Relaxed structures: amorphous SiO2/HfO2 with an oxide layer of 50% B and 50% Te

Each slab has the added oxide between SiO2 below and HfO2 above. Learned potentials melted, quenched and relaxed it. DFT then relaxed only its middle, for up to 12 steps.

A slab (B4Hf24O110Si24Te4), relaxed in r2SCAN:
166
Lattice="10.5 0 0 0 10.5 0 0 0 29" pbc="T T F"
O 7.592 0.254 5.111
O 5.003 0.852 5.101
O 8.409 8.034 5.116
O 10.147 10.115 5.337
O 2.281 0.068 5.387
O 7.334 5.437 5.488
O 4.732 4.597 5.551
Si 8.635 9.6 5.638
O 6.743 2.852 5.656
Si 6.46 1.243 5.771
O 2.041 4.934 5.824
Si 3.574 0.929 5.899
O 3.147 2.494 5.854
O 9.927 5.965 5.921
Si 8.407 6.592 5.946
Si 6.264 4.363 6.106
Si 3.355 4.049 6.239
Si 0.918 10.482 6.285
Si 0.693 5.272 6.692
O 0.814 1.424 7.008
O 8.428 9.501 7.247
O 3.861 0.274 7.375
O 6.341 0.931 7.363
O 0.218 3.897 7.357
O 7.872 6.981 7.438
O 0.94 9.397 7.489
O 5.873 8.886 7.554
O 6.105 4.55 7.738
O 3.555 4.084 7.865
O 1.153 6.205 7.92
Si 7.405 8.448 7.943
Si 5.293 10.36 8.016
Si 0.314 2.493 8.098
O 9.287 2.164 8.491
Si 4.897 4.13 8.778
Si 0.427 9.345 9.049
O 5.269 2.715 9.405
O 9.664 10.31 9.376
O 1.189 2.305 9.494
Si 1.306 6.638 9.452
O 0.181 7.81 9.497
O 7.45 8.698 9.566
O 5.24 10.219 9.606
Si 8.943 1.215 9.748
O 2.839 7.092 9.826
O 4.73 5.237 9.934
O 7.363 1.212 10.066
O 8.721 5.806 10.053
O 1.529 9.736 10.185
Si 6.134 9.121 10.437
O 1.044 5.491 10.546
O 5.291 7.766 10.48
Si 6.112 2.106 10.619
Si 4.19 6.615 10.59
O 9.668 1.858 11.063
Si 0.791 2.066 11.081
O 4.991 1.345 11.512
O 6.759 3.221 11.625
Si 1.042 9.748 11.748
Te 8.289 5.725 11.765
O 1.213 3.345 11.938
O 6.429 9.753 11.919
O 1.334 0.836 12.024
O 9.938 9.423 11.952
Si 0.998 4.945 12.062
O 4.175 6.397 12.195
O 9.96 5.226 12.598
O 8.349 7.654 12.608
O 1.705 8.564 12.631
Si 5.516 0.409 12.732
B 9.076 8.875 12.829
O 2.026 5.44 13.172
Si 6.418 3.16 13.252
O 5.168 4.155 13.494
O 6.287 1.562 13.626
O 4.446 10.111 13.579
O 7.776 3.745 13.94
Te 3.969 5.735 13.934
O 8.735 9.365 14.04
Si 1.544 8.242 14.253
O 5.489 7.134 14.449
Te 10.002 2.668 14.482
Hf 7.425 7.727 14.624
O 3.03 7.744 14.735
O 0.405 7.203 14.751
O 1.273 9.711 14.856
O 8.086 5.887 15.005
O 8.813 1.425 15.137
B 7.985 4.468 15.209
Hf 4.539 9.101 15.292
O 6.53 9.351 15.434
O 0.977 2.195 15.514
O 9.442 4.143 15.64
Hf 8.541 10.176 16.105
O 3.589 0.159 16.194
O 7.04 4.075 16.181
Hf 9.878 6.354 16.268
O 8.691 8.014 16.304
Hf 1.488 0.418 16.378
O 4.696 4.169 16.448
B 5.92 4.709 16.637
O 10.201 10.437 17.044
O 4.601 8.675 17.43
O 6.07 5.839 17.463
O 0.835 6.203 17.503
O 7.452 0.434 17.575
O 2.406 1.945 17.944
O 5.05 1.766 17.952
O 2.046 9.591 17.965
Hf 3.924 3.552 18.208
O 3.294 5.532 18.205
O 8.879 5.353 18.272
Hf 3.909 10.496 18.252
Hf 4.566 7.067 18.555
Te 6.62 1.331 18.978
B 9.438 4.413 19.12
O 5.604 3.935 19.28
O 0.265 4.036 19.258
Hf 1.576 5.911 19.341
Hf 6.983 5.307 19.361
O 5.592 10.375 19.53
Hf 1.37 2.117 19.683
O 6.084 7.003 19.741
Hf 1.17 9.296 19.727
O 0.161 0.517 19.841
O 0.385 7.481 19.799
O 3.063 7.453 19.897
O 2.855 0.382 20.015
O 2.81 3.699 19.956
O 8.495 3.9 19.996
O 1.923 2.096 21.643
O 1.921 5.6 21.647
O 1.919 9.091 21.643
O 7.172 2.099 21.654
O 7.168 5.602 21.66
O 7.166 9.095 21.656
O 4.452 2.095 21.844
O 9.699 2.097 21.848
O 4.451 5.595 21.841
O 9.697 5.597 21.848
O 4.448 9.093 21.849
O 9.695 9.092 21.852
Hf 3.339 0.344 22.126
Hf 8.587 0.344 22.138
Hf 3.337 3.844 22.126
Hf 8.585 3.845 22.141
Hf 3.334 7.343 22.129
Hf 8.581 7.345 22.142
Hf 0.677 2.093 23.231
Hf 5.922 2.094 23.238
Hf 0.671 5.593 23.234
Hf 5.916 5.594 23.241
Hf 0.675 9.091 23.233
Hf 5.92 9.093 23.241
O 1.97 0.341 23.597
O 7.217 0.346 23.609
O 1.97 3.84 23.6
O 7.216 3.842 23.615
O 1.97 7.346 23.607
O 7.216 7.349 23.62
O 4.775 0.345 23.66
O 10.03 0.345 23.66
O 4.773 3.847 23.657
O 10.029 3.847 23.662
O 4.773 7.341 23.66
O 10.028 7.341 23.665

A slab (B4Hf24O110Si24Te4), relaxed in r2SCAN:
166
Lattice="10.5 0 0 0 10.5 0 0 0 30" pbc="T T F"
O 1.678 7.81 5.473
O 2.26 10.498 5.705
O 1.025 2.388 5.915
O 9.948 6.637 5.938
O 1.518 5.007 5.971
O 4.038 8.484 6.125
O 7.526 5.428 6.244
Si 2.509 8.99 6.231
Si 1.042 6.544 6.254
Si 2.102 1.363 6.581
O 3.497 2.172 6.571
O 5.747 3.474 6.645
O 5.216 6.1 6.605
O 5.687 0.768 6.731
Si 0.705 3.779 6.69
O 9.637 4.157 6.664
Si 9.001 5.64 6.792
Si 6.244 4.941 7.091
Si 4.938 7.596 7.133
Si 4.978 2.168 7.185
O 6.199 8.6 7.405
O 2.074 9.091 7.783
O 1.365 6.654 7.853
Si 6.011 10.142 7.872
O 1.629 1.094 8.129
O 0.963 3.523 8.292
O 8.922 6.267 8.284
O 7.383 0.137 8.54
O 4.189 7.248 8.501
O 9.574 1.588 8.589
O 6.573 4.87 8.698
O 4.911 2.234 8.828
Si 1.471 7.997 8.779
Si 0.591 2.062 8.932
O 4.709 10.22 8.898
O 10.448 8.305 9.206
Si 8.236 1.189 9.408
O 7.554 2.656 9.47
Si 9.294 7.164 9.604
Si 4.702 1.024 9.883
Si 6.903 3.999 9.995
Si 3.933 7.167 10.079
O 2.418 7.801 10.118
O 7.963 7.894 10.283
O 0.737 1.867 10.548
O 9.969 6.124 10.684
O 5.228 7.904 10.72
O 6.035 1.004 10.817
O 5.574 3.699 10.839
O 3.832 5.688 10.786
O 8.798 0.903 10.898
O 3.437 1.116 10.883
O 7.765 4.907 11
Si 6.723 8.087 11.357
Si 9.948 1.885 11.56
O 9.708 3.484 11.69
Si 4.511 4.509 11.692
Si 9.23 5.035 11.667
O 3.499 3.359 12.226
O 6.655 9.49 12.159
Si 6.253 0.538 12.364
Si 3.507 1.732 12.404
O 6.895 6.991 12.524
O 10.031 1.236 13.044
O 5.143 5.115 13.041
O 4.835 1.018 13.059
O 9.318 5.62 13.158
O 7.389 1.239 13.26
O 2.263 1.431 13.398
Si 5.816 6.479 13.606
O 1.254 4.195 13.815
Te 2.255 5.812 13.811
O 0.729 6.902 13.916
O 4.585 7.516 13.885
Si 8.764 0.78 14.04
B 9.847 6.548 14.031
O 8.732 9.739 14.425
Te 1.344 2.458 14.785
O 9.181 7.152 14.984
O 6.45 6.325 15.073
O 8.977 1.684 15.361
O 6.564 3.572 15.384
O 2.925 3.017 15.562
O 2.85 5.978 15.585
Hf 4.744 7.828 15.89
Hf 8.177 8.577 16.042
O 6.259 9.012 15.973
Te 5.461 2.352 16.23
O 3.184 9.024 16.314
O 1.438 0.811 16.555
Te 1.389 9.438 16.689
O 8.763 4.133 16.849
O 0.675 4.409 16.825
Hf 6.949 5.167 16.77
O 4.788 3.821 17.188
Hf 2.716 4.438 17.171
O 8.859 10.043 17.228
Hf 8.7 1.5 17.294
O 5.223 6.489 17.269
B 9.949 4.518 17.441
O 8.059 6.902 17.384
O 6.75 1.861 17.563
O 2.435 3.032 18.535
O 1.401 9.602 18.54
O 10.107 2.09 18.564
O 6.713 4.883 18.802
O 9.848 5.005 18.752
O 3.114 5.452 18.802
O 3.422 0.677 19.117
Hf 1.427 1.326 19.113
Hf 4.972 6.487 19.282
Hf 8.326 6.659 19.444
O 3.84 8.033 19.36
O 6.615 7.391 19.844
B 4.396 1.047 20.027
O 4.94 2.314 20.147
Hf 2.746 4.115 20.35
O 8.195 2.623 20.367
Hf 6.525 3.615 20.407
Hf 9.93 3.702 20.374
O 9.364 8.088 20.369
Hf 2.78 9.288 20.375
O 1.188 2.693 20.602
O 1.341 0.217 20.816
O 4.764 5.042 20.804
O 4.63 0.005 20.881
O 1.202 5.159 20.875
O 8.332 5.177 20.879
O 1.18 8.144 21.007
B 10.394 8.407 21.17
O 3.031 3.954 22.493
O 6.533 3.954 22.494
O 10.033 3.955 22.496
O 3.033 9.204 22.482
O 6.53 9.206 22.482
O 10.033 9.209 22.48
O 3.032 1.23 22.676
O 6.532 1.23 22.68
O 10.032 1.235 22.678
O 3.033 6.478 22.687
O 6.533 6.478 22.686
O 10.033 6.481 22.676
Hf 1.281 0.115 22.964
Hf 4.781 0.114 22.962
Hf 8.282 0.117 22.963
Hf 1.281 5.363 22.977
Hf 4.782 5.364 22.978
Hf 8.283 5.363 22.978
Hf 3.032 2.696 24.072
Hf 6.532 2.696 24.074
Hf 10.033 2.697 24.076
Hf 3.033 7.952 24.069
Hf 6.533 7.953 24.068
Hf 10.033 7.951 24.063
O 1.283 3.989 24.449
O 4.781 3.989 24.447
O 1.281 9.242 24.434
O 4.78 9.243 24.436
O 8.279 9.242 24.432
O 1.282 1.547 24.495
O 4.78 1.547 24.492
O 8.282 1.547 24.496
O 8.281 3.989 24.45
O 1.278 6.802 24.498
O 4.783 6.802 24.501
O 8.286 6.803 24.498

A slab (B4Hf24O110Si24Te4), relaxed in r2SCAN:
166
Lattice="10.5 0 0 0 10.5 0 0 0 29" pbc="T T F"
O 0.426 2.668 5.008
O 3.056 2.138 5.13
O 5.72 2.302 5.073
O 8.345 2.953 5.16
O 6.562 4.777 5.639
Si 6.883 3.196 5.768
Si 4.426 1.811 5.921
Si 9.728 3.36 5.868
Si 1.737 2.535 5.964
O 10.031 4.957 5.994
O 4.343 6.039 5.963
O 3.531 8.483 6.041
O 1.696 6.511 6.142
O 4.562 0.267 6.297
Si 3.181 6.99 6.543
O 1.871 3.975 6.732
Si 5.746 5.693 6.687
Si 0.891 5.282 6.834
O 1.403 1.349 7.04
O 6.633 6.939 7.175
Si 4.098 9.515 7.164
O 4.299 2.592 7.344
O 6.863 2.815 7.363
O 9.836 2.84 7.423
O 9.449 0.381 7.898
Si 0.095 1.511 7.995
O 5.412 4.876 8.049
O 5.341 8.984 8.053
Si 5.512 3.273 8.163
O 3.284 7.019 8.178
O 7.892 8.933 8.225
O 2.936 9.624 8.316
O 0.522 5.616 8.372
Si 6.588 8.017 8.38
Si 8.49 10.205 8.974
Si 2.852 8.237 9.182
O 0.661 1.504 9.516
O 7.418 0.738 9.646
O 5.407 2.9 9.693
Si 0.801 6.233 9.836
O 1.437 7.738 9.754
O 6.492 7.408 9.908
O 9.412 9.63 10.159
O 3.814 8.539 10.433
O 9.863 6.547 10.519
O 1.784 5.216 10.661
Si 1.306 1.255 10.982
O 6.271 5.016 10.982
O 5.388 0.084 11.135
O 2.686 0.374 11.054
Si 6.795 0.891 11.162
Si 5.538 3.589 11.196
Si 6.44 6.581 11.338
Si 3.954 9.88 11.333
O 1.609 2.708 11.573
O 3.968 3.821 11.563
Si 2.392 4.107 11.716
Si 9.421 10.039 11.708
O 6.497 2.367 11.771
O 0.19 0.528 11.94
Si 9.467 7.06 12.011
O 7.979 0.212 12.104
O 7.873 6.754 12.138
O 5.258 7.077 12.361
O 9.659 8.631 12.469
O 3.936 9.307 12.846
O 0.078 6.296 12.902
O 2.065 4.623 13.216
O 2.665 7.118 13.417
Si 4.181 7.776 13.396
O 5.775 4.184 13.513
Si 1.475 6.043 13.696
Te 2.458 0.401 14.721
O 1.199 1.763 14.816
O 8.247 3.243 14.874
Te 6.791 4.619 14.927
O 4.691 7.923 14.899
O 9.503 7.317 15.107
O 7.102 1.176 15.219
O 0.966 5.954 15.248
O 3.866 1.458 15.293
B 8.247 1.954 15.291
O 7.906 9.361 15.634
B 10.17 6.192 15.677
B 6.97 10.367 15.667
O 9.371 1.385 15.822
Te 9.802 9.029 15.825
O 5.743 10.129 16.167
O 5.835 3.664 16.263
O 2.056 9.933 16.289
Te 0.267 2.706 16.386
O 9.475 5.433 16.52
Hf 5.197 1.725 16.796
O 5.636 6.306 16.85
Hf 5.199 8.193 16.844
O 10.114 8.266 17.472
O 1.258 1.709 17.626
O 6.85 1.472 18.009
O 9.563 2.816 18.004
O 4.241 3.108 17.991
O 3.592 8.411 18.03
O 6.834 8.667 18.124
O 4.066 0.674 18.199
Hf 5.244 4.894 18.21
O 0.924 4.626 18.284
Hf 2.268 10.316 18.377
O 7.301 4.546 18.452
Hf 9.425 4.945 18.503
O 3.21 5.462 18.638
B 2.065 4.72 19.023
O 0.201 10.311 18.959
O 8.987 6.688 19.422
Hf 7.025 10.432 19.455
Hf 0.045 1.749 19.6
O 5.324 6.532 19.568
O 1.35 6.781 19.631
Hf 10.495 8.263 19.575
Hf 7.268 2.84 19.669
Hf 3.276 7.313 19.706
Hf 3.913 2.186 19.787
Hf 7.076 7.471 19.76
O 2.112 1.238 19.906
O 8.594 1.221 19.967
O 5.426 3.838 20.139
O 2.219 3.868 20.103
O 2.086 9.067 20.066
O 5.728 1.311 20.207
O 9.049 3.828 20.217
O 8.611 9.085 20.155
O 5.713 9.091 20.258
O 0.197 2.645 21.807
O 3.7 2.645 21.804
O 7.207 2.643 21.808
O 0.197 7.897 21.797
O 3.698 7.897 21.797
O 7.202 7.892 21.799
O 0.195 5.171 21.999
O 3.697 5.17 22
O 7.2 5.169 22
O 0.197 10.424 21.991
O 3.701 10.423 21.993
O 7.2 10.42 21.988
Hf 1.945 4.056 22.29
Hf 5.448 4.058 22.291
Hf 8.947 4.052 22.294
Hf 1.947 9.309 22.277
Hf 5.449 9.306 22.281
Hf 8.948 9.303 22.277
Hf 0.197 1.388 23.387
Hf 3.7 1.392 23.386
Hf 7.201 1.385 23.386
Hf 0.196 6.644 23.383
Hf 3.695 6.645 23.384
Hf 7.198 6.642 23.386
O 1.944 7.936 23.75
O 1.948 0.242 23.806
O 5.452 0.241 23.809
O 8.946 0.237 23.807
O 1.949 2.683 23.761
O 5.447 2.684 23.761
O 8.949 2.68 23.769
O 1.945 5.495 23.814
O 5.447 5.497 23.813
O 8.945 5.493 23.817
O 5.444 7.938 23.756
O 8.948 7.935 23.755

A slab (B4Hf24O110Si24Te4), relaxed in r2SCAN:
166
Lattice="10.5 0 0 0 10.5 0 0 0 30" pbc="T T F"
O 8.34 2.939 5.492
O 9.342 5.638 5.731
O 2.795 9.296 5.922
O 4.373 0.968 6.08
O 0.444 3.66 6.09
O 0.24 7.899 6.056
Si 9.357 4.074 6.178
O 2.63 5.498 6.197
O 7.881 7.636 6.453
O 5.598 9.187 6.502
O 5.832 3.13 6.621
Si 9.432 7.019 6.599
Si 4.148 9.952 6.628
O 2.979 3.093 6.697
Si 1.805 4.212 6.822
O 5.072 6.774 6.79
Si 1.552 8.604 6.795
Si 4.413 2.364 6.929
Si 7.42 2.819 6.9
Si 6.339 7.835 7.067
Si 3.541 6.37 7.245
O 8.438 3.956 7.576
O 2.469 7.542 7.66
O 0.802 9.751 7.659
O 7.462 1.465 7.834
O 9.897 6.681 8.139
O 3.784 10.035 8.22
O 1.189 4.68 8.279
O 4.423 2.023 8.517
O 3.766 5.393 8.52
O 6.7 7.83 8.644
Si 0.62 0.262 8.898
O 9.77 1.144 8.884
O 1.883 1.278 8.898
Si 3.447 0.871 9.082
Si 0.252 5.694 9.14
Si 8.202 1.289 9.288
O 5.955 4.143 9.544
Si 4.681 5.127 9.805
O 9.734 4.77 10.005
O 7.867 10.384 10.006
Si 6.244 7.796 10.216
O 0.696 9.763 10.158
O 7.796 2.446 10.325
O 1.128 6.442 10.317
O 5.36 6.458 10.424
O 3.675 0.618 10.629
Si 6.77 3.58 10.829
O 3.707 4.377 10.856
O 5.272 8.929 10.893
O 7.651 8.036 11.036
Si 8.049 9.592 11.418
O 7.618 4.768 11.527
Si 9.223 4.865 11.535
Si 0.6 9.633 11.755
O 5.695 3.069 11.947
Si 0.863 6.647 11.929
O 9.512 9.746 12.082
Si 3.156 0.737 12.151
Si 4.154 3.56 12.185
O 9.812 6.22 12.189
O 1.111 8.195 12.276
O 1.65 0.197 12.38
O 9.765 3.603 12.386
Si 5.484 9.434 12.447
O 3.209 2.304 12.51
O 6.938 10.181 12.453
O 1.75 5.778 12.973
O 4.262 10.37 12.959
O 3.994 4.576 13.411
B 9.929 2.946 13.536
O 5.6 8.198 13.466
O 10.078 1.59 13.613
Si 2.823 5.416 14.137
O 6.347 5.303 14.339
O 3.511 6.783 14.738
O 10.036 3.512 14.836
O 1.935 1.916 14.984
Hf 5.67 7.131 15.059
Te 0.18 1.756 15.514
O 2.372 4.629 15.47
O 4.971 2.988 15.589
Te 6.561 3.987 15.631
O 7.427 7.616 15.818
O 0.787 7.056 16.049
O 2.17 9.671 16.317
Hf 3.106 2.936 16.416
Hf 2.76 7.822 16.395
O 8.763 5.819 16.544
O 4.764 8.062 16.658
O 5.855 5.26 16.841
B 7.903 6.912 16.849
Te 0.077 5.708 17.112
O 3.28 1.105 17.169
O 1.036 2.821 17.18
B 2.499 0.037 17.337
O 7.505 7.134 18.137
O 3.821 3.63 18.308
O 2.258 7.412 18.256
O 7.101 10.233 18.262
B 0.447 2.777 18.46
O 6.857 3.154 18.549
O 9.653 3.172 18.518
Te 5.883 1.212 18.611
O 10.09 6.844 18.594
O 9.767 10.023 18.617
O 1.978 10.223 18.594
Hf 5.816 8.374 18.793
O 4.677 10.059 18.784
Hf 5.534 4.775 18.876
O 4.755 6.644 18.873
Hf 0.561 8.641 19.057
O 1.259 2.441 19.486
O 1.905 5.161 19.997
Hf 8.41 10.223 20.045
Hf 8.39 3.261 20.095
O 7.102 5.159 20.062
Hf 3.071 6.727 20.122
Hf 8.459 6.67 20.113
Hf 2.837 3.403 20.166
O 7.17 8.419 20.247
Hf 3.249 10.105 20.212
O 6.83 1.266 20.251
O 3.965 1.52 20.511
O 1.892 8.504 20.541
O 9.344 1.487 20.644
O 4.386 4.848 20.62
O 9.504 4.95 20.632
O 9.68 8.435 20.607
O 4.444 8.459 20.604
O 3.146 3.22 22.267
O 8.398 3.219 22.258
O 3.147 6.718 22.269
O 8.399 6.719 22.258
O 3.146 10.221 22.268
O 8.397 10.22 22.258
O 0.425 3.216 22.458
O 5.672 3.215 22.463
O 0.425 6.716 22.456
O 5.672 6.714 22.461
O 0.424 10.215 22.459
O 5.672 10.215 22.463
Hf 9.811 1.465 22.743
Hf 9.811 4.966 22.742
Hf 9.812 8.465 22.742
Hf 4.559 1.466 22.755
Hf 4.559 4.965 22.754
Hf 4.56 8.465 22.753
Hf 7.148 3.214 23.845
Hf 1.893 6.714 23.85
Hf 7.148 6.714 23.844
Hf 7.148 10.214 23.845
Hf 1.894 3.215 23.851
Hf 1.894 10.214 23.851
O 3.188 1.468 24.227
O 8.441 1.467 24.215
O 3.188 4.965 24.226
O 8.441 4.967 24.213
O 3.189 8.467 24.224
O 8.44 8.466 24.212
O 0.748 1.465 24.271
O 6.001 1.464 24.276
O 0.747 4.966 24.272
O 6.001 4.965 24.276
O 0.747 8.464 24.273
O 6.001 8.464 24.276

A slab (B4Hf24O110Si24Te4), relaxed in r2SCAN:
166
Lattice="10.5 0 0 0 10.5 0 0 0 29" pbc="T T F"
O 6.88 1.986 5.113
O 9.453 3.037 5.103
O 0.9 5.006 5.206
O 8.8 5.603 5.327
O 7.811 8.13 5.348
O 8.746 0.333 5.486
O 3.539 5.602 5.504
O 6.226 5.941 5.606
Si 8.409 1.913 5.689
Si 9.922 4.499 5.723
O 1.839 7.519 5.717
O 4.389 0.881 5.765
O 4.967 3.49 5.812
Si 7.684 6.596 5.949
Si 5.539 1.998 6.036
Si 2.026 5.938 5.97
O 10.185 8.838 6.035
O 2.057 10.131 6.017
Si 4.941 5.082 6.123
Si 8.664 9.329 6.096
Si 1.22 8.806 6.46
Si 3.386 0.126 6.807
O 8.416 2.32 7.26
O 10.035 4.465 7.352
O 3.985 9.291 7.493
O 5.978 1.661 7.582
O 1.813 5.718 7.571
O 7.998 6.759 7.564
O 8.048 9.364 7.616
O 4.933 5.23 7.726
O 3.024 1.074 8.05
O 1.68 3.224 8.149
O 1.264 8.725 8.081
Si 0.859 4.606 8.266
O 5.887 7.891 8.275
Si 7.259 2.281 8.375
Si 7.469 8.053 8.416
Si 4.512 8.521 8.794
Si 2.794 2.376 8.935
O 9.927 10.386 8.938
O 6.712 3.709 8.984
Si 5.23 4.399 9.069
O 4.136 3.218 9.207
O 3.555 7.354 9.32
Si 0.53 9.264 9.374
O 7.796 1.386 9.617
O 0.701 4.844 9.864
O 7.763 7.941 9.976
O 4.736 9.577 10.037
Si 9.1 0.612 10.151
O 10.333 8.046 10.179
O 2.335 1.943 10.429
O 4.983 5.389 10.352
O 1.497 10.042 10.401
Si 3.922 6.599 10.706
O 10.216 1.607 10.793
Si 8.95 8.318 11.007
Si 1.194 0.994 11.075
O 8.823 9.928 11.238
O 2.536 6.103 11.303
Si 1.274 5.09 11.392
Si 4.789 9.277 11.639
O 4.578 7.66 11.748
O 1.936 3.839 12.213
O 0.057 5.736 12.196
O 8.859 7.397 12.31
O 6.206 9.727 12.288
Te 3.88 3.35 12.52
O 3.673 10.136 12.483
O 1.323 0.777 12.662
B 9.367 6.168 12.718
O 5.751 2.005 12.776
Si 2.708 0.534 13.443
O 3.276 2.042 13.742
O 8.762 5.484 13.692
Te 6.147 0.506 13.79
O 8.079 0.643 13.812
O 4.061 4.681 13.841
O 6.416 4.868 13.82
O 8.092 3.235 14.098
B 5.251 5.405 14.193
B 7.735 4.665 14.354
O 4.975 6.571 14.809
O 2.499 10.413 14.886
Te 8.568 1.888 15.276
O 4.435 8.754 15.447
B 5.381 7.717 15.458
O 7.831 4.913 15.788
Si 2.993 9.27 15.941
O 6.899 1.386 15.972
O 6.564 7.918 16.047
O 1.883 8.141 16.091
Te 9.384 6.117 16.173
O 0.065 4.699 16.473
O 2.985 9.99 17.448
O 8.142 6.275 17.742
O 2.789 2.764 17.797
O 8.124 2.819 17.761
O 10.469 6.821 17.787
O 8.102 9.838 17.817
O 0.318 2.592 17.935
O 5.602 2.858 17.927
O 2.569 6.181 17.933
O 5.61 9.867 17.915
O 5.575 6.244 17.981
O 0.433 9.858 17.979
Hf 1.579 4.391 18.081
Hf 1.563 8.036 18.089
Hf 6.801 8.161 18.077
Hf 6.877 1.071 18.158
Hf 6.822 4.527 18.181
Hf 1.598 1.055 18.287
Hf 4.206 2.804 19.385
Hf 9.429 2.81 19.377
Hf 4.126 6.258 19.376
O 3.093 8.146 19.434
Hf 4.284 9.813 19.407
Hf 9.45 9.803 19.385
Hf 9.404 6.388 19.485
O 3.067 0.987 19.638
O 8.321 1.081 19.619
O 3.057 4.478 19.632
O 8.271 4.585 19.608
O 8.267 8.054 19.591
O 0.331 4.617 19.7
O 5.607 1.076 19.841
O 5.584 8.099 19.823
O 0.344 1.046 19.906
O 5.584 4.532 19.863
O 0.334 8.04 19.896
O 4.442 2.812 21.528
O 9.691 2.807 21.52
O 4.442 6.312 21.527
O 9.69 6.31 21.52
O 4.444 9.814 21.527
O 9.692 9.812 21.524
O 1.722 2.813 21.715
O 6.971 2.814 21.721
O 1.722 6.311 21.72
O 6.971 6.315 21.727
O 1.723 9.811 21.718
O 6.973 9.816 21.722
Hf 0.608 1.061 22.001
Hf 5.857 1.065 22.011
Hf 0.609 4.56 22.002
Hf 5.859 4.564 22.012
Hf 0.61 8.062 22.003
Hf 5.86 8.066 22.01
Hf 3.193 2.812 23.111
Hf 8.447 2.812 23.108
Hf 3.196 6.311 23.112
Hf 8.449 6.312 23.111
Hf 3.195 9.811 23.11
Hf 8.447 9.814 23.11
O 2.05 1.064 23.527
O 4.493 1.062 23.487
O 7.302 1.065 23.535
O 9.745 1.062 23.48
O 2.05 4.561 23.532
O 4.494 4.563 23.486
O 7.304 4.563 23.538
O 9.745 4.56 23.477
O 2.051 8.062 23.533
O 4.493 8.061 23.483
O 7.303 8.068 23.537
O 9.745 8.057 23.479
